Relaxed point defects in InNaSrO3 (C2/m)

Each is one defect in a periodic cell, named by the atoms that it adds and removes. Nearby atoms may have rearranged, and its site needn't be the most stable one. Unless it was free, the lattice is the bulk crystal's, which may come from another functional.

One interstitial H atom (HIn12Na12O36Sr12, charge +1), loosely relaxed in r2SCAN:
73
Lattice="0 -10.1983 0 -6.8407 -5.0991 -5.6659 3.7089 0 -11.0858" pbc="T T T"
H -1.912 -10.786 -15.471
O -2.106 -8.438 -15.519
O -2.341 -5.068 -15.501
O -2.004 -11.741 -15.361
Sr -4.056 -8.591 -13.975
Na -4.057 -5.102 -13.955
Sr -1.185 -6.744 -13.948
Sr -1.175 -3.464 -13.926
Na -1.004 -10.168 -13.614
O -3.135 -13.461 -12.416
O -0.239 -12.032 -12.357
O -2.908 -10.204 -12.4
O -0.224 -8.359 -12.354
O -3.129 -6.945 -12.406
O -0.019 -5.095 -12.417
Na -2.1 -5.114 -11.168
Na 3.521 -5.049 -11.238
In -2.105 -11.875 -11.139
Na 0.815 -10.222 -11.099
In -2.1 -8.532 -11.142
In 0.79 -6.767 -11.126
In 0.783 -3.434 -11.131
In 3.695 -1.705 -11.095
O -3.957 -12.051 -9.95
O -3.951 -8.373 -9.953
O -1.271 -10.206 -9.901
O 1.899 -8.36 -9.873
O -1.045 -6.941 -9.913
O -4.179 -5.112 -9.939
O 1.605 -5.108 -9.88
O -1.064 -3.28 -9.918
O 1.864 -1.849 -9.893
Sr -0.099 -11.839 -8.359
Na -3.017 -10.199 -8.407
Sr -3.022 -6.735 -8.382
Na -0.145 -5.097 -8.372
Sr -3.03 -3.493 -8.391
Sr -0.126 -8.59 -8.346
Sr 2.707 -6.711 -8.247
O -2.046 -12.044 -6.854
O -4.763 -10.227 -6.864
O -5.005 -6.944 -6.854
O -5.02 -13.413 -6.757
O 1.043 -10.207 -6.799
O -2.095 -8.383 -6.819
O 0.794 -6.947 -6.766
O -1.865 -5.105 -6.838
O 0.822 -3.286 -6.785
In -3.832 -11.862 -5.677
Na -1.025 -10.203 -5.585
In -3.951 -8.545 -5.623
In -1.057 -6.777 -5.583
Na -3.957 -5.108 -5.623
In -1.024 -3.459 -5.591
In 1.847 -8.554 -5.532
Na 1.848 -5.105 -5.523
In 1.854 -1.678 -5.545
O -2.922 -6.935 -4.384
O -2.928 -3.263 -4.407
O -3.155 -10.213 -4.35
O -0.009 -8.385 -4.329
O -0.242 -5.116 -4.314
O -0.008 -1.852 -4.344
Na -2.02 -5.099 -2.882
Sr -1.974 -11.85 -2.831
Sr -1.981 -8.567 -2.845
Sr 0.923 -6.737 -2.776
Sr 0.93 -3.486 -2.779
Na 0.891 -0.053 -2.832
O -0.837 -10.239 -1.299
O -1.069 -3.273 -1.266
O -1.039 -6.967 -1.222
In -0.084 -8.632 -0.075

One interstitial H atom (HIn12Na12O36Sr12, charge -1), loosely relaxed in r2SCAN:
73
Lattice="0 -10.1983 0 -6.8407 -5.0991 -5.6659 3.7089 0 -11.0858" pbc="T T T"
O -2.106 -12.027 -15.536
O -2.107 -8.37 -15.539
O -2.452 -5.099 -15.518
Sr -4.034 -11.843 -13.974
Na -1.164 -10.199 -13.959
Sr -4.033 -8.551 -13.973
Sr -1.109 -6.7 -13.983
Sr -1.108 -3.498 -13.979
Na -4.051 -5.098 -13.944
O -3.13 -13.475 -12.394
O -0.226 -12.027 -12.356
O -2.898 -10.196 -12.436
O -0.227 -8.363 -12.357
O -3.129 -6.917 -12.392
O -0.028 -5.096 -12.18
In -4.981 -13.637 -11.206
In -2.083 -11.871 -11.172
In -2.082 -8.523 -11.172
In -4.982 -6.758 -11.206
Na -2.089 -5.098 -11.152
Na 0.81 -10.196 -11.125
In 3.698 -8.533 -11.09
In 0.798 -6.758 -11.088
Na 3.699 -5.099 -11.079
In 0.798 -3.436 -11.088
In 3.697 -1.663 -11.092
O -3.953 -12.026 -9.972
O -3.953 -8.371 -9.973
O -1.273 -10.198 -9.924
O 1.831 -8.35 -9.886
O -1.065 -6.95 -9.887
O -4.172 -5.099 -9.94
O -1.066 -3.248 -9.888
O 1.831 -1.848 -9.885
O 1.655 -5.099 -9.797
Sr -0.113 -11.81 -8.356
Na -3.013 -10.197 -8.425
Sr -0.112 -8.584 -8.356
Sr -3.023 -6.726 -8.39
Na -5.913 -5.098 -8.435
Sr -3.024 -3.471 -8.389
Na -0.114 -5.098 -8.333
O -5 -13.464 -6.892
O -2.08 -11.984 -6.911
O -4.772 -10.197 -6.923
O -2.08 -8.41 -6.914
O -5 -6.929 -6.89
O 1.046 -10.196 -6.801
O 0.809 -6.934 -6.781
O -1.862 -5.098 -6.845
O 0.808 -3.26 -6.783
In -3.946 -11.834 -5.662
In -3.945 -8.564 -5.662
Na -1.061 -10.197 -5.593
In -1.057 -6.786 -5.594
Na -3.941 -5.099 -5.588
Na 1.848 -5.097 -5.551
In -1.057 -3.411 -5.594
O -2.853 -7.161 -4.491
O -2.853 -3.04 -4.49
O -3.149 -10.199 -4.377
O 0.014 -8.386 -4.345
O -0.255 -5.099 -4.323
O 0.014 -1.813 -4.344
H -3.653 -5.104 -3.6
Sr -1.98 -11.808 -2.81
Sr -1.981 -8.584 -2.806
Sr 0.911 -6.729 -2.789
Sr 0.911 -3.468 -2.788
Na -1.933 -5.096 -2.652
O -0.826 -10.196 -1.283
O -1.051 -6.925 -1.244
O -1.052 -3.269 -1.246

One interstitial H atom (HIn12Na12O36Sr12, atomic moments summing to 0.7 μB), loosely relaxed in r2SCAN:
73
Lattice="0 -10.1983 0 -6.8407 -5.0991 -5.6659 3.7089 0 -11.0858" pbc="T T T"
O -2.1 -8.464 -15.507
O -2.325 -5.114 -15.474
H -1.904 -10.708 -15.435
O -1.986 -11.672 -15.332
Sr -4.053 -8.591 -13.981
Na -4.06 -5.103 -13.963
Sr -1.177 -6.757 -13.947
Sr -1.183 -3.453 -13.947
Na -0.997 -10.16 -13.61
O -3.137 -13.463 -12.415
O -0.243 -12.03 -12.357
O -2.916 -10.205 -12.394
O -3.132 -6.945 -12.405
O -0.04 -5.09 -12.42
O -0.232 -8.371 -12.349
Na -2.102 -5.113 -11.174
In -2.108 -11.876 -11.143
Na 0.814 -10.225 -11.1
In -2.105 -8.533 -11.14
In 0.787 -6.768 -11.127
In 0.781 -3.44 -11.133
In 3.696 -1.705 -11.09
O -3.962 -12.049 -9.95
O -3.959 -8.377 -9.95
O -1.275 -10.21 -9.894
O 1.847 -8.365 -9.86
O -1.066 -6.938 -9.909
O -4.177 -5.112 -9.944
O 1.603 -5.107 -9.87
O -1.072 -3.282 -9.918
O 1.844 -1.859 -9.886
Sr -0.1 -11.843 -8.361
Na -3.018 -10.201 -8.406
Sr -3.027 -6.738 -8.38
Na -0.143 -5.098 -8.375
Sr -3.024 -3.49 -8.392
Sr -0.132 -8.586 -8.346
Sr 2.717 -6.722 -8.27
O -2.031 -12.041 -6.855
O -4.763 -10.219 -6.884
O -4.993 -6.949 -6.865
O -4.979 -13.425 -6.802
O 1.041 -10.208 -6.8
O -2.086 -8.382 -6.823
O 0.8 -6.943 -6.773
O -1.863 -5.108 -6.847
O 0.826 -3.288 -6.787
In -3.842 -11.863 -5.68
Na -1.023 -10.204 -5.583
In -3.95 -8.554 -5.622
In -1.054 -6.777 -5.583
Na -3.961 -5.11 -5.624
In -1.026 -3.459 -5.592
In 1.847 -8.549 -5.535
Na 1.848 -5.107 -5.525
In 1.853 -1.681 -5.546
O -3.122 -10.211 -4.352
O -2.918 -6.937 -4.387
O -2.921 -3.275 -4.403
O -0.007 -8.387 -4.336
O -0.235 -5.115 -4.319
O -0.004 -1.849 -4.345
Na -2.019 -5.103 -2.875
Sr -1.976 -11.856 -2.828
Sr -1.975 -8.562 -2.834
Sr 0.919 -6.746 -2.763
Sr 0.925 -3.484 -2.774
Na 0.896 -0.047 -2.821
O -0.85 -10.243 -1.306
O -1.067 -3.283 -1.269
O -1.056 -6.941 -1.243
Na -0.182 -5.057 -0.151
In -0.073 -8.637 -0.059

One interstitial H atom (HIn12Na12O36Sr12, charge +1), loosely relaxed in HSE06:
73
Lattice="0 -10.1983 0 -6.8407 -5.0991 -5.6659 3.7089 0 -11.0858" pbc="T T T"
H -1.905 -10.804 -15.464
O -2.103 -8.42 -15.517
O -2.344 -5.065 -15.506
O -2.003 -11.753 -15.356
Sr -4.055 -8.593 -13.973
Na -4.053 -5.101 -13.959
Sr -1.184 -6.746 -13.946
Sr -1.174 -3.456 -13.92
Na -1.001 -10.166 -13.615
O -3.139 -13.445 -12.41
O -0.239 -12.049 -12.35
O -2.904 -10.203 -12.395
O -0.228 -8.345 -12.351
O -3.13 -6.96 -12.406
O -0.018 -5.094 -12.413
Na -2.102 -5.113 -11.164
In -2.108 -11.873 -11.14
Na 0.814 -10.223 -11.096
In -2.106 -8.532 -11.14
In 0.788 -6.766 -11.13
In 0.785 -3.438 -11.131
In 3.696 -1.707 -11.094
O -3.952 -8.356 -9.952
O -3.959 -12.068 -9.95
O -1.279 -10.206 -9.902
O 1.903 -8.341 -9.875
O -1.043 -6.961 -9.915
O -4.188 -5.112 -9.938
O 1.602 -5.113 -9.884
O -1.06 -3.26 -9.923
O 1.867 -1.869 -9.893
Sr -0.101 -11.844 -8.361
Na -3.019 -10.197 -8.406
Sr -3.022 -6.74 -8.386
Na -0.144 -5.096 -8.375
Sr -3.022 -3.49 -8.398
Sr -0.128 -8.587 -8.344
Sr 2.71 -6.714 -8.241
O -2.047 -12.063 -6.854
O -4.76 -10.225 -6.866
O -5.005 -6.959 -6.851
O -5.019 -13.394 -6.755
O 1.052 -10.208 -6.8
O -2.099 -8.361 -6.815
O 0.793 -6.964 -6.767
O -1.863 -5.106 -6.842
O 0.819 -3.268 -6.785
In -3.83 -11.852 -5.678
Na -1.023 -10.201 -5.589
In -3.954 -8.55 -5.621
In -1.054 -6.773 -5.585
Na -3.955 -5.105 -5.622
In -1.023 -3.466 -5.595
In 1.845 -8.554 -5.531
Na 1.846 -5.103 -5.523
In 1.856 -1.679 -5.547
O -3.151 -10.21 -4.351
O -2.92 -6.954 -4.387
O -2.925 -3.242 -4.411
O -0.008 -1.872 -4.353
O -0.009 -8.367 -4.33
O -0.249 -5.116 -4.312
Na -2.024 -5.098 -2.878
Sr -1.974 -11.852 -2.83
Sr -1.979 -8.565 -2.843
Sr 0.919 -6.74 -2.773
Sr 0.929 -3.479 -2.781
Na 0.885 -0.057 -2.833
O -0.835 -10.243 -1.297
O -1.067 -3.257 -1.263
O -1.043 -6.984 -1.222
Na -0.184 -5.049 -0.156
In -0.087 -8.638 -0.082

One interstitial H atom (HIn12Na12O36Sr12, charge -1), relaxed in HSE06:
73
Lattice="0 -10.1983 0 -6.8407 -5.0991 -5.6659 3.7089 0 -11.0858" pbc="T T T"
O -2.105 -12.05 -15.533
O -2.106 -8.347 -15.534
O -2.459 -5.099 -15.527
Sr -4.039 -11.842 -13.977
Na -1.169 -10.199 -13.956
Sr -4.039 -8.553 -13.976
Sr -1.117 -6.705 -13.981
Sr -1.115 -3.493 -13.978
Na -4.046 -5.098 -13.943
O -3.133 -13.456 -12.395
O -0.23 -12.049 -12.359
O -2.897 -10.196 -12.433
O -0.23 -8.342 -12.36
O -3.132 -6.936 -12.394
O -0.018 -5.097 -12.171
In -4.984 -13.634 -11.204
In -2.083 -11.87 -11.173
In -2.083 -8.524 -11.173
In -4.983 -6.761 -11.204
Na -2.092 -5.098 -11.155
Na 0.807 -10.197 -11.13
In 3.695 -8.531 -11.095
In 0.801 -6.76 -11.081
Na 3.703 -5.098 -11.07
In 0.801 -3.434 -11.081
O -3.952 -12.039 -9.975
O -3.952 -8.359 -9.976
O -1.278 -10.198 -9.93
O 1.831 -8.337 -9.887
O -1.067 -6.967 -9.894
O -4.177 -5.099 -9.945
O -1.067 -3.231 -9.895
O 1.832 -1.862 -9.887
O 1.653 -5.099 -9.797
Sr -0.12 -11.815 -8.356
Na -3.009 -10.197 -8.42
Sr -0.119 -8.579 -8.355
Sr -3.023 -6.733 -8.392
Na -5.911 -5.098 -8.435
Sr -3.022 -3.463 -8.391
Na -0.111 -5.098 -8.336
O -5.001 -13.444 -6.89
O -2.08 -12.002 -6.912
O -4.77 -10.197 -6.92
O -2.079 -8.392 -6.913
O -5.001 -6.947 -6.889
O 1.055 -10.197 -6.799
O 0.806 -6.95 -6.78
O -1.855 -5.098 -6.845
O 0.806 -3.244 -6.781
In -3.945 -11.829 -5.663
In -3.945 -8.567 -5.664
Na -1.061 -10.197 -5.592
In -1.055 -6.783 -5.595
Na -3.941 -5.099 -5.595
Na 1.844 -5.098 -5.551
In -1.055 -3.414 -5.595
O -2.85 -7.17 -4.488
O -2.851 -3.03 -4.488
O -3.156 -10.198 -4.372
O 0.015 -8.367 -4.345
O -0.261 -5.099 -4.32
O 0.016 -1.832 -4.344
H -3.639 -5.102 -3.609
Sr -1.975 -11.81 -2.806
Sr -1.976 -8.583 -2.803
Sr 0.914 -6.733 -2.789
Sr 0.915 -3.463 -2.788
Na -1.929 -5.096 -2.643
O -0.822 -10.197 -1.283
O -1.051 -6.938 -1.242
O -1.051 -3.256 -1.244
In -0.013 -1.666 -0.01

One interstitial H atom (HIn12Na12O36Sr12, atomic moments summing to 0.7 μB), relaxed in HSE06:
73
Lattice="0 -10.1983 0 -6.8407 -5.0991 -5.6659 3.7089 0 -11.0858" pbc="T T T"
O -2.078 -8.468 -15.515
O -2.318 -5.254 -15.453
H -1.796 -10.507 -15.399
O -1.908 -11.468 -15.269
Sr -1.204 -13.628 -13.99
Sr -4.043 -8.616 -13.983
Sr -1.164 -6.774 -13.93
Na -0.975 -10.175 -13.563
O -3.141 -13.447 -12.426
O -0.239 -12.064 -12.358
O -2.919 -10.213 -12.376
O -3.144 -6.981 -12.403
O -0.056 -5.081 -12.421
O -0.241 -8.381 -12.342
In -2.115 -11.885 -11.152
Na -2.112 -5.109 -11.189
Na 0.812 -10.231 -11.086
In 3.631 -8.653 -11.097
In -2.118 -8.539 -11.134
In 0.768 -6.785 -11.132
In 0.773 -3.451 -11.143
In 3.706 -1.739 -11.079
O -3.967 -12.072 -9.961
O -4.194 -5.112 -9.952
O -1.297 -10.222 -9.899
O -3.964 -8.362 -9.948
O 1.73 -8.36 -9.861
O -1.092 -6.951 -9.925
O 1.578 -5.117 -9.886
O -1.066 -3.262 -9.931
O 1.849 -1.905 -9.895
Sr -0.095 -11.847 -8.367
Na -3.029 -10.211 -8.413
Sr -3.039 -6.73 -8.386
Na -0.141 -5.111 -8.375
Sr -3.009 -3.485 -8.405
Sr -0.162 -8.586 -8.339
Sr 2.733 -6.743 -8.321
Na 2.779 -0.018 -8.309
O -4.744 -10.212 -6.884
O -5.001 -6.978 -6.866
O -4.914 -13.394 -6.843
O -2.03 -12.053 -6.845
O 1.049 -10.21 -6.799
O -2.1 -8.348 -6.82
O 0.8 -6.962 -6.78
O -1.853 -5.107 -6.841
O 0.821 -3.272 -6.788
In -3.85 -11.849 -5.677
Na -1.02 -10.202 -5.582
In -3.935 -8.547 -5.623
In -1.052 -6.774 -5.583
Na -3.967 -5.108 -5.622
In -1.031 -3.453 -5.596
In 1.844 -8.543 -5.542
Na 1.842 -5.117 -5.535
In 1.849 -1.685 -5.548
O -3.08 -10.194 -4.375
O -2.912 -6.958 -4.392
O -2.931 -3.243 -4.405
O -0.006 -8.363 -4.34
O -0.253 -5.11 -4.329
O -0.004 -1.875 -4.346
Sr -1.972 -11.857 -2.826
Sr -1.965 -8.566 -2.83
Na -2.02 -5.119 -2.847
Sr 0.923 -3.495 -2.778
Na 0.905 -0.039 -2.8
Sr 0.909 -6.754 -2.748
O -0.833 -10.246 -1.285
O -1.117 -6.912 -1.29
O -1.059 -3.274 -1.257
Na -0.166 -5.094 -0.138
